Relaxed crystal structures

Ca3SnO4 (R-3m), relaxed in r2SCAN:
{"group": "R-3m", "cell": {"a": 3.35, "c": 36.866}, "sites": [["Ca", "3a", 0, 0, 0], ["Ca", "6c", 0, 0, 0.2563], ["Sn", "3b", 0, 0, 0.5], ["O", "6c", 0, 0, 0.371], ["O", "6c", 0, 0, 0.4455]]}

Ca3SnO4 (R3m), relaxed in r2SCAN:
{"group": "R3m", "cell": {"a": 7.021, "c": 8.218}, "sites": [["Sn", "3a", 0, 0, 0.035], ["Ca", "9b", 0.5002, 0.4998, 0.0388], ["O", "3a", 0, 0, 0.5408], ["O", "9b", 0.5256, 0.4744, 0.5159]]}

Ca3SnO4 (P21/m), relaxed in r2SCAN:
{"group": "P2_1/m", "cell": {"a": 3.439, "b": 3.409, "c": 20.455, "beta": 86.91}, "sites": [["Ca", "2e", 0.2314, 0.25, 0.0583], ["O", "2e", 0.7312, 0.75, 0.0586], ["Ca", "2e", 0.6946, 0.75, 0.1753], ["O", "2e", 0.1936, 0.25, 0.1746], ["Ca", "2e", 0.1612, 0.25, 0.2917], ["O", "2e", 0.6529, 0.75, 0.294], ["Sn", "2e", 0.6659, 0.75, 0.4181], ["O", "2e", 0.0238, 0.25, 0.3987]]}

Ca3SnO4 (P21/m), relaxed in r2SCAN:
{"group": "P2_1/m", "cell": {"a": 5.879, "b": 3.375, "c": 13.271, "beta": 99.62}, "sites": [["Ca", "2e", 0.2428, 0.25, -0.0023], ["O", "2e", 0.631, 0.25, 0.1011], ["O", "2e", 0.115, 0.75, 0.1109], ["Ca", "2e", 1.0141, 0.25, 0.2249], ["Ca", "2e", 0.4914, 0.75, 0.1997], ["O", "2e", 0.3961, 0.25, 0.3009], ["O", "2e", 0.8247, 0.75, 0.3221], ["Sn", "2e", 0.6862, 0.25, 0.4084]]}

Ca3SnO4 (P21/m), relaxed in r2SCAN:
{"group": "P2_1/m", "cell": {"a": 4.973, "b": 6.926, "c": 6.823, "beta": 87.46}, "sites": [["Sn", "2e", -0.0268, 0.25, 0.4519], ["O", "2e", 0.3831, 0.25, 0.4802], ["O", "4f", -0.0196, 0.0389, 0.2236], ["Ca", "4f", 0.4884, 0.0023, 0.2474], ["Ca", "2e", 0.0009, 0.25, 0.9625], ["O", "2e", 0.5022, 0.25, -0.0181]]}

Ca3SnO4 (P21/c), relaxed in r2SCAN:
{"group": "P2_1/a", "cell": {"a": 5.852, "b": 6.787, "c": 13.282, "beta": 97.41}, "sites": [["Ca", "4e", 0.2557, 0.1242, -0.0026], ["O", "4e", 0.6157, 0.129, 0.102], ["O", "4e", 0.6135, 0.6274, 0.1082], ["Ca", "4e", 0.9833, 0.124, 0.2031], ["Ca", "4e", 0.9613, 0.6369, 0.2205], ["O", "4e", 0.387, 0.155, 0.3204], ["O", "4e", 0.3161, 0.5911, 0.3032], ["Sn", "4e", 0.7341, 0.1102, 0.4082]]}

Ca6Sn2O7F2 (P-3), relaxed in r2SCAN:
{"group": "P-3", "cell": {"a": 6.12, "c": 9.619}, "sites": [["O", "1a", 0, 0, 0], ["F", "2d", "1/3", "2/3", -0.0239], ["Ca", "6g", 0.3268, 0.0389, 0.1604], ["O", "6g", 0.3349, 0.3861, 0.2521], ["Sn", "2d", "1/3", "2/3", 0.385]]}

Ca3SnO4 (P-1), relaxed in r2SCAN:
{"group": "P-1", "cell": {"a": 4.832, "b": 4.82, "c": 52.257, "alpha": 88.92, "beta": 87.68, "gamma": 89.84}, "sites": [["Sn", "2i", 0.1988, 0.2432, 0.0099], ["Sn", "2i", 0.154, 0.7156, 0.0698], ["Sn", "2i", 0.6594, 0.2351, 0.053], ["Sn", "2i", 0.1183, 0.1925, 0.1319], ["Sn", "2i", 0.6437, 0.7001, 0.1118], ["O", "2i", -0.1985, 0.0678, 0.0172], ["O", "2i", 0.2943, 1.0274, 0.045], ["O", "2i", -0.2195, 0.918, 0.0771], ["O", "2i", 0.2617, -0.1067, 0.1065], ["O", "2i", 0.7421, 1.0054, 0.1359], ["Ca", "2i", 0.6382, 0.0616, 0.1786], ["Ca", "2i", 0.1395, 0.5726, 0.1801], ["O", "2i", 0.1462, 0.0651, 0.1768], ["O", "2i", 0.6366, 0.558, 0.1822], ["O", "2i", 0.6208, 0.0538, 0.2255], ["O", "2i", 0.1198, 0.557, 0.225], ["Ca", "2i", 0.1201, 0.0574, 0.2254], ["Ca", "2i", 0.6198, 0.5546, 0.2254], ["Ca", "2i", 0.6002, 0.046, 0.2711], ["Ca", "2i", 0.1, 0.5468, 0.2712], ["O", "2i", 0.1004, 0.0468, 0.2708], ["O", "2i", 0.5998, 0.5458, 0.2715], ["O", "2i", 0.5801, 0.0369, 0.3169], ["O", "2i", 0.0801, 0.5372, 0.3169], ["Ca", "2i", 0.0801, 0.0372, 0.3169], ["Ca", "2i", 0.58, 0.537, 0.3169], ["Ca", "2i", 0.5601, 0.0278, 0.3627], ["Ca", "2i", 0.0601, 0.5278, 0.3627], ["O", "2i", 0.0601, 0.0279, 0.3626], ["O", "2i", 0.56, 0.5278, 0.3627], ["O", "2i", 0.54, 0.0185, 0.4085], ["O", "2i", 0.04, 0.5186, 0.4084], ["Ca", "2i", 0.04, 0.0186, 0.4084], ["Ca", "2i", 0.54, 0.5185, 0.4085], ["Ca", "2i", 0.52, 0.0093, 0.4542], ["Ca", "2i", 0.02, 0.5093, 0.4542], ["O", "2i", 0.02, 0.0093, 0.4542], ["O", "2i", 0.52, 0.5093, 0.4542], ["Ca", "1b", 0, 0, 0.5], ["Ca", "1h", 0.5, 0.5, 0.5], ["O", "1f", 0.5, 0, 0.5], ["O", "1g", 0, 0.5, 0.5]]}

Ca3SnO4 (C2/m), relaxed in r2SCAN:
{"group": "C2/m", "cell": {"a": 105.221, "b": 3.409, "c": 6.759, "beta": 90.46}, "sites": [["Sn", "4i", 0.2492, 0.5, 0.2297], ["Sn", "4i", 0.2203, 0, 0.1519], ["Sn", "4i", 0.2186, 0.5, 0.6145], ["Sn", "4i", 0.1903, 0, 0.5268], ["Sn", "4i", 0.1842, 0.5, 0.9831], ["O", "4i", 0.2412, 0, 0.0736], ["O", "4i", 0.2282, 0.5, 0.3059], ["O", "4i", 0.211, 0, 0.4548], ["O", "4i", 0.1978, 0.5, 0.6816], ["O", "4i", 0.1801, 0, 0.8104], ["Ca", "2b", 0, 0.5, 0], ["Ca", "2d", 0, 0.5, 0.5], ["O", "4i", 0, 0, 0.25], ["Ca", "4i", 0.0228, 0, 0.2529], ["Ca", "4i", 0.0228, 0, 0.7529], ["O", "4i", 0.0228, 0.5, 0.0029], ["O", "4i", 0.0228, 0.5, 0.5029], ["O", "4i", 0.0455, 0, 0.2557], ["O", "4i", 0.0455, 0, 0.7558], ["Ca", "4i", 0.0455, 0.5, 0.0058], ["Ca", "4i", 0.0455, 0.5, 0.5057], ["Ca", "4i", 0.0683, 0, 0.2586], ["Ca", "4i", 0.0683, 0, 0.7586], ["O", "4i", 0.0683, 0.5, 0.0087], ["O", "4i", 0.0683, 0.5, 0.5086], ["O", "4i", 0.0911, 0, 0.2611], ["O", "4i", 0.0911, 0, 0.7619], ["Ca", "4i", 0.0911, 0.5, 0.0115], ["Ca", "4i", 0.0911, 0.5, 0.5115], ["Ca", "4i", 0.1139, 0, 0.2634], ["Ca", "4i", 0.1139, 0, 0.7652], ["O", "4i", 0.114, 0.5, 0.0152], ["O", "4i", 0.1137, 0.5, 0.5135], ["O", "4i", 0.1369, 0, 0.2633], ["O", "4i", 0.1365, 0, 0.7712], ["Ca", "4i", 0.1368, 0.5, 0.0186], ["Ca", "4i", 0.1364, 0.5, 0.5151], ["Ca", "4i", 0.1601, 0, 0.2806], ["Ca", "4i", 0.1589, 0, 0.7604], ["O", "4i", 0.1611, 0.5, 0.0228], ["O", "4i", 0.158, 0.5, 0.5174]]}

Ca3SnO4 (P21/m), relaxed in r2SCAN:
{"group": "P2_1/m", "cell": {"a": 4.811, "b": 3.41, "c": 71.498, "beta": 89.77}, "sites": [["Sn", "2e", 0.2371, 0.75, 0.0145], ["Sn", "2e", 0.7611, 0.25, 0.0436], ["Sn", "2e", 0.234, 0.75, 0.0724], ["Sn", "2e", 0.7562, 0.25, 0.102], ["Sn", "2e", 0.2612, 0.75, 0.1288], ["O", "2e", 0.9635, 0.25, 0.0145], ["O", "2e", 0.0346, 0.75, 0.0435], ["O", "2e", 0.9625, 0.25, 0.0725], ["O", "2e", 0.028, 0.75, 0.1017], ["O", "2e", 0.9688, 0.25, 0.1324], ["Ca", "2e", 0.7753, 0.75, 0.1572], ["O", "2e", 0.2718, 0.75, 0.1593], ["O", "2e", 0.7691, 0.25, 0.1799], ["Ca", "2e", 0.2693, 0.25, 0.1807], ["Ca", "2e", 0.7678, 0.75, 0.2043], ["O", "2e", 0.2678, 0.75, 0.2047], ["O", "2e", 0.7664, 0.25, 0.2278], ["Ca", "2e", 0.2664, 0.25, 0.228], ["Ca", "2e", 0.7649, 0.75, 0.2516], ["O", "2e", 0.2649, 0.75, 0.2518], ["O", "2e", 0.7635, 0.25, 0.2753], ["Ca", "2e", 0.2635, 0.25, 0.2753], ["Ca", "2e", 0.7621, 0.75, 0.299], ["O", "2e", 0.2621, 0.75, 0.299], ["O", "2e", 0.7607, 0.25, 0.3226], ["Ca", "2e", 0.2607, 0.25, 0.3226], ["Ca", "2e", 0.7593, 0.75, 0.3463], ["O", "2e", 0.2593, 0.75, 0.3463], ["O", "2e", 0.7578, 0.25, 0.3699], ["Ca", "2e", 0.2578, 0.25, 0.3699], ["Ca", "2e", 0.7564, 0.75, 0.3936], ["O", "2e", 0.2564, 0.75, 0.3936], ["O", "2e", 0.755, 0.25, 0.4172], ["Ca", "2e", 0.255, 0.25, 0.4172], ["Ca", "2e", 0.7536, 0.75, 0.4409], ["O", "2e", 0.2536, 0.75, 0.4409], ["O", "2e", 0.7521, 0.25, 0.4645], ["Ca", "2e", 0.2521, 0.25, 0.4645], ["Ca", "2e", 0.7507, 0.75, 0.4882], ["O", "2e", 0.2507, 0.75, 0.4882]]}

Ca3SnO4 (Pmc21), relaxed in r2SCAN:
{"group": "Pmc2_1", "cell": {"a": 3.347, "b": 62.201, "c": 5.834}, "sites": [["Ca", "2b", 0.5, 0.0103, 0.1211], ["O", "2a", 0, 0.0086, 0.4104], ["O", "2b", 0.5, 0.0302, 0.771], ["Sn", "2a", 0, 0.0382, 0.5507], ["O", "2b", 0.5, 0.0465, 0.326], ["O", "2a", 0, 0.0676, 0.6892], ["Ca", "2b", 0.5, 0.0668, 0.9787], ["Ca", "2b", 0.5, 0.0871, 0.4773], ["O", "2a", 0, 0.0887, 0.1989], ["O", "2b", 0.5, 0.102, 0.8325], ["Sn", "2a", 0, 0.115, 0.99], ["O", "2b", 0.5, 0.1319, 0.1885], ["O", "2a", 0, 0.1391, 0.759], ["Ca", "2a", 0, 0.1544, 0.4078], ["Ca", "2b", 0.5, 0.1594, 0.9005], ["O", "2a", 0, 0.1801, 0.0761], ["O", "2b", 0.5, 0.1786, 0.5594], ["Ca", "2a", 0, 0.2019, 0.7315], ["Ca", "2b", 0.5, 0.2016, 0.2385], ["O", "2a", 0, 0.2243, 0.404], ["O", "2b", 0.5, 0.2239, 0.8992], ["Ca", "2a", 0, 0.2464, 0.0686], ["Ca", "2b", 0.5, 0.2466, 0.5683], ["O", "2a", 0, 0.2689, 0.7353], ["O", "2b", 0.5, 0.2689, 0.2351], ["Ca", "2a", 0, 0.2914, 0.4017], ["Ca", "2b", 0.5, 0.2911, 0.9023], ["O", "2a", 0, 0.3135, 0.0666], ["O", "2b", 0.5, 0.3138, 0.5711], ["Ca", "2a", 0, 0.3358, 0.7382], ["Ca", "2b", 0.5, 0.3362, 0.2323], ["O", "2a", 0, 0.3576, 0.3965], ["O", "2b", 0.5, 0.3592, 0.9098], ["Ca", "2a", 0, 0.3834, 0.0575], ["Ca", "2b", 0.5, 0.3785, 0.57], ["O", "2a", 0, 0.3999, 0.7054], ["O", "2b", 0.5, 0.4041, 0.2795], ["Sn", "2a", 0, 0.4224, 0.4522], ["Sn", "2b", 0.5, 0.4718, 0.9049], ["Sn", "2a", 0, 0.485, 0.4031]]}

Ca3Sn3O4 (R-3m), relaxed in r2SCAN:
{"group": "R-3m", "cell": {"a": 3.397, "c": 53.995}, "sites": [["Ca", "3a", 0, 0, 0], ["O", "6c", 0, 0, 0.3589], ["Ca", "6c", 0, 0, 0.718], ["O", "6c", 0, 0, 0.0743], ["Sn", "6c", 0, 0, 0.1112], ["Sn", "3b", 0, 0, 0.5]]}

Ca3Sn3O4 (P-3m1), relaxed in r2SCAN:
{"group": "P-3m1", "cell": {"a": 3.365, "c": 18.57}, "sites": [["Ca", "1a", 0, 0, 0], ["O", "2d", "1/3", "2/3", 0.0749], ["Ca", "2d", "2/3", "1/3", 0.15], ["O", "2c", 0, 0, 0.2176], ["Sn", "2c", 0, 0, 0.3246], ["Sn", "1b", 0, 0, 0.5]]}

Ca3SnO4 (Amm2), relaxed in r2SCAN:
{"group": "Amm2", "cell": {"a": 3.353, "b": 120.612, "c": 5.836}, "sites": [["Ca", "4e", 0.5, 0.2447, 0.1211], ["O", "4d", 0, 0.2456, 0.4101], ["O", "4e", 0.5, 0.2344, 0.7706], ["Sn", "4d", 0, 0.2303, 0.5504], ["O", "4e", 0.5, 0.226, 0.3259], ["O", "4d", 0, 0.2151, 0.6889], ["Ca", "4e", 0.5, 0.2156, 0.9782], ["Ca", "4e", 0.5, 0.2051, 0.4768], ["O", "4d", 0, 0.2043, 0.1986], ["O", "4e", 0.5, 0.1975, 0.8324], ["Sn", "4d", 0, 0.1908, 0.9897], ["O", "4e", 0.5, 0.182, 0.1884], ["O", "4d", 0, 0.1784, 0.7589], ["Ca", "4d", 0, 0.1705, 0.4075], ["Ca", "4e", 0.5, 0.1679, 0.9003], ["O", "4d", 0, 0.1572, 0.076], ["O", "4e", 0.5, 0.158, 0.5592], ["Ca", "4d", 0, 0.146, 0.7312], ["Ca", "4e", 0.5, 0.1462, 0.2383], ["O", "4d", 0, 0.1344, 0.4039], ["O", "4e", 0.5, 0.1346, 0.8988], ["Ca", "4d", 0, 0.1231, 0.0681], ["Ca", "4e", 0.5, 0.1229, 0.5682], ["O", "4d", 0, 0.1114, 0.7355], ["O", "4e", 0.5, 0.1115, 0.2343], ["Ca", "4d", 0, 0.0999, 0.4015], ["Ca", "4e", 0.5, 0.0999, 0.9019], ["O", "4d", 0, 0.0884, 0.0686], ["O", "4e", 0.5, 0.0884, 0.5682], ["Ca", "4d", 0, 0.0769, 0.7352], ["Ca", "4e", 0.5, 0.0769, 0.2352], ["O", "4d", 0, 0.0653, 0.402], ["O", "4e", 0.5, 0.0653, 0.9019], ["Ca", "4d", 0, 0.0538, 0.0686], ["Ca", "4e", 0.5, 0.0538, 0.5686], ["O", "4d", 0, 0.0433, 0.736], ["O", "4e", 0.5, 0.0433, 0.2359], ["Sn", "4d", 0, 0.0269, 0.7361], ["Sn", "4e", 0.5, 0.0269, 0.2362], ["Sn", "2a", 0, 0, 0.7354], ["Sn", "2b", 0.5, 0, 0.2356]]}

Ca3SnO4 (P21/m), relaxed in r2SCAN:
{"group": "P2_1/m", "cell": {"a": 5.884, "b": 3.373, "c": 37.62, "beta": 92.95}, "sites": [["Ca", "2e", 0.032, 0.25, 0.3529], ["Ca", "2e", 0.1077, 0.25, 0.5735], ["Ca", "2e", 0.2976, 0.25, 0.1023], ["Ca", "2e", 0.3923, 0.25, 0.426], ["Ca", "2e", 0.4619, 0.25, 0.6479], ["Ca", "2e", 0.6876, 0.25, 0.2742], ["Ca", "2e", 0.7496, 0.25, 0.5], ["Ca", "2e", 0.7885, 0.25, 0.074], ["Ca", "2e", 0.8226, 0.25, 0.7173], ["Sn", "2e", 0.1703, 0.25, 0.846], ["Sn", "2e", 0.2676, 0.25, 0.2101], ["Sn", "2e", 0.7096, 0.25, 0.9773], ["O", "2e", 0.0319, 0.25, 0.2476], ["O", "2e", 0.072, 0.25, 0.4632], ["O", "2e", 0.1225, 0.25, 0.0439], ["O", "2e", 0.1529, 0.25, 0.6859], ["O", "2e", 0.3625, 0.25, 0.317], ["O", "2e", 0.4297, 0.25, 0.537], ["O", "2e", 0.496, 0.25, 0.9317], ["O", "2e", 0.5501, 0.25, 0.7599], ["O", "2e", 0.6478, 0.25, 0.1324], ["O", "2e", 0.7163, 0.25, 0.3897], ["O", "2e", 0.7895, 0.25, 0.6109], ["O", "2e", 0.9816, 0.25, 0.8916]]}
